Relaxed structures: In0.125Ga0.875P0.75Sb0.25/AlAs on AlAs(001)

Each layer is strained to the substrate's lattice, and an alloy is one quasirandom cell.

Bulk In0.125Ga0.875P0.75Sb0.25, strained in its (001) plane (14 Ga, 2 In, 12 P and 4 Sb atoms), relaxed in r2SCAN+rVV10:
32
Lattice="8.0115 0 0 0 8.0115 0 0 0 11.2818" pbc="T T T"
Ga 7.993 4.003 0.647
Ga 7.962 0.006 0.677
Ga 4.015 4.028 0.899
In 4.028 7.992 0.979
P 6.072 3.986 2.145
P 1.932 4.077 2.065
P 6.181 0.022 2.231
P 1.813 7.94 2.155
Ga 6.171 6.011 3.441
Ga 1.82 5.987 3.467
In 1.975 2.026 3.587
Ga 6.067 1.995 3.559
Sb 4.016 6.021 4.893
P 7.98 6.012 4.925
P 4.134 1.974 4.987
P 7.904 1.997 5.004
Ga 7.887 4.017 6.196
Ga 7.985 8.005 6.305
Ga 4.184 3.886 6.368
Ga 4.028 0.1 6.466
P 1.931 0.029 7.716
P 6.077 0.01 7.736
Sb 1.953 3.988 7.699
P 6.116 3.996 7.725
Ga 6.158 6.007 9.036
Ga 6.179 2.005 9.068
Ga 1.842 6.139 9.142
Ga 1.823 1.882 9.179
Sb 4.022 2.053 10.53
Sb 4.033 5.962 10.496
P 7.979 1.979 10.607
P 7.969 6.036 10.578

A superlattice of the two layers (24 Al, 24 As, 20 Ga, 4 In, 19 P and 5 Sb atoms), relaxed in r2SCAN:
96
Lattice="8.0115 0 0 0 8.0115 0 0 0 33.9306" pbc="T T T"
Ga 8.004 0.016 0.733
In 4.005 7.988 0.749
Ga 4.021 4.028 0.777
Ga 7.992 3.99 0.752
P 6.112 0.026 2.149
P 6.022 3.983 2.135
P 1.984 4.073 2.057
P 1.888 7.942 2.13
Ga 1.855 5.989 3.445
Ga 6.127 6.028 3.403
Ga 6.023 1.98 3.525
In 2.011 2.022 3.571
P 7.899 1.991 4.94
Sb 4.016 6.026 4.908
P 7.973 6.019 4.86
P 4.135 1.972 5.002
Ga 7.887 4.016 6.149
Ga 7.984 8.009 6.265
Ga 4.187 3.888 6.37
Ga 4.029 0.102 6.471
P 1.923 0.031 7.699
P 6.086 0.011 7.719
Sb 1.944 3.99 7.684
P 6.128 3.996 7.705
Ga 6.166 6.008 9.019
Ga 6.18 2.006 9.055
Ga 1.84 6.146 9.131
Ga 1.821 1.879 9.17
Sb 4.026 2.042 10.53
Sb 4.039 5.975 10.488
P 7.975 1.974 10.595
P 7.967 6.041 10.565
Ga 7.996 4.001 11.902
Ga 7.952 0.007 11.959
Ga 4.019 4.032 12.166
In 4.055 7.989 12.285
P 1.924 4.076 13.319
P 6.088 3.991 13.405
P 1.809 7.937 13.419
P 6.204 0.019 13.565
Ga 1.808 5.982 14.724
In 1.947 2.027 14.84
Ga 6.189 5.974 14.761
Ga 6.09 2.039 14.859
Sb 3.992 6.002 16.142
P 4.108 2.011 16.222
P 7.925 2.028 16.348
P 0.003 5.976 16.258
Al 4.029 0.128 17.649
Al 7.997 4.015 17.63
Al 7.993 7.997 17.58
Al 4.025 3.879 17.664
As 1.988 0.025 19.016
As 1.996 3.98 19.042
As 6.027 0.003 19.057
As 6.019 4.002 19.078
Al 2.013 6.013 20.429
Al 1.978 1.997 20.477
Al 6.033 1.998 20.485
Al 5.999 6.012 20.473
As 0.002 2.001 21.918
As 4.003 1.999 21.872
As 0.011 6.01 21.865
As 3.994 6.011 21.878
Al 4.001 0.001 23.295
Al 0.003 4.018 23.308
Al 4.001 4.003 23.294
Al 0.002 7.999 23.308
As 2.005 4.009 24.724
As 6.004 4.01 24.718
As 2.006 8.008 24.719
As 6.002 8.006 24.713
Al 2.004 1.999 26.134
Al 6.003 1.998 26.131
Al 2.006 6.012 26.142
Al 6.001 6.012 26.139
As 8.01 1.99 27.542
As 8.009 6.02 27.55
As 4.003 1.998 27.558
As 4.004 6.013 27.564
Al 8.009 4.001 28.938
Al -0.001 0.003 28.986
Al 4.001 0 28.988
Al 4.002 4.005 28.973
As 6.006 0.006 30.408
As 1.98 4.007 30.366
As 6.025 3.999 30.362
As 2 8.01 30.418
Al 1.992 2.028 31.808
Al 6.012 2.024 31.814
Al 1.975 5.984 31.817
Al 6.027 5.988 31.789
As 0 2.008 33.235
As 3.999 2.105 33.199
As 4.016 5.904 33.156
As 7.99 6.003 33.257
